Relaxed structures from a DFT study of gaseous CuF(dmap); name: (1-dimethylamino-2-propoxo)fluorocopper

They can include metastable forms and fragments. An ion may have rearranged or come apart. Learned potentials proposed many of the starting structures.

The neutral form of CuF(dmap) (5 C, 1 Cu, 1 F, 12 H, 1 N and 1 O atoms, doublet), relaxed in ωB97X-D3(BJ):
21
pbc="F F F"
Cu -1.91 -0.041 0.759
F -2.649 0.89 2.092
O -1.558 -1.144 -0.625
C -0.196 -1.206 -0.951
C -0.012 -1.561 -2.422
C 0.451 0.146 -0.624
N 0.008 0.588 0.721
C 0.106 2.042 0.905
C 0.713 -0.117 1.804
H 0.311 -1.991 -0.347
H -0.492 -0.8 -3.058
H -0.49 -2.529 -2.631
H 1.055 -1.632 -2.692
H 1.556 0.124 -0.68
H 0.08 0.889 -1.346
H 1.16 2.372 0.868
H -0.459 2.55 0.112
H -0.338 2.309 1.873
H 1.787 0.145 1.803
H 0.267 0.17 2.766
H 0.61 -1.202 1.673

The cation of CuF(dmap) (5 C, 1 Cu, 1 F, 12 H, 1 N and 1 O atoms, charge +1, triplet), relaxed in ωB97X-D3(BJ):
21
pbc="F F F"
Cu -1.922 0.03 0.765
F -2.568 0.955 2.083
O -1.527 -1.187 -0.649
C -0.188 -1.17 -1.019
C 0.015 -1.569 -2.478
C 0.475 0.148 -0.601
N -0.014 0.58 0.728
C 0.089 2.05 0.912
C 0.659 -0.128 1.845
H 0.2 -2.015 -0.386
H -0.41 -0.801 -3.14
H -0.472 -2.532 -2.685
H 1.091 -1.663 -2.686
H 1.573 0.057 -0.607
H 0.197 0.919 -1.335
H 1.147 2.356 0.876
H -0.468 2.561 0.115
H -0.35 2.316 1.881
H 1.726 0.145 1.872
H 0.18 0.163 2.789
H 0.569 -1.217 1.72

The anion of CuF(dmap) (5 C, 1 Cu, 1 F, 12 H, 1 N and 1 O atoms, charge -1, singlet), relaxed in ωB97X-D3(BJ):
21
pbc="F F F"
Cu -2.273 0.367 0.882
F -2.714 1.355 2.375
O -1.92 -0.657 -0.648
C -0.628 -1.056 -0.893
C -0.482 -1.543 -2.344
C 0.404 0.068 -0.643
N 0.324 0.619 0.697
C 0.849 1.957 0.822
C 0.812 -0.263 1.731
H -0.327 -1.921 -0.245
H -0.727 -0.72 -3.039
H -1.198 -2.36 -2.528
H 0.538 -1.908 -2.566
H 1.438 -0.293 -0.871
H 0.169 0.881 -1.351
H 1.956 2.01 0.675
H 0.37 2.614 0.079
H 0.61 2.354 1.821
H 1.913 -0.441 1.659
H 0.588 0.171 2.718
H 0.3 -1.233 1.672
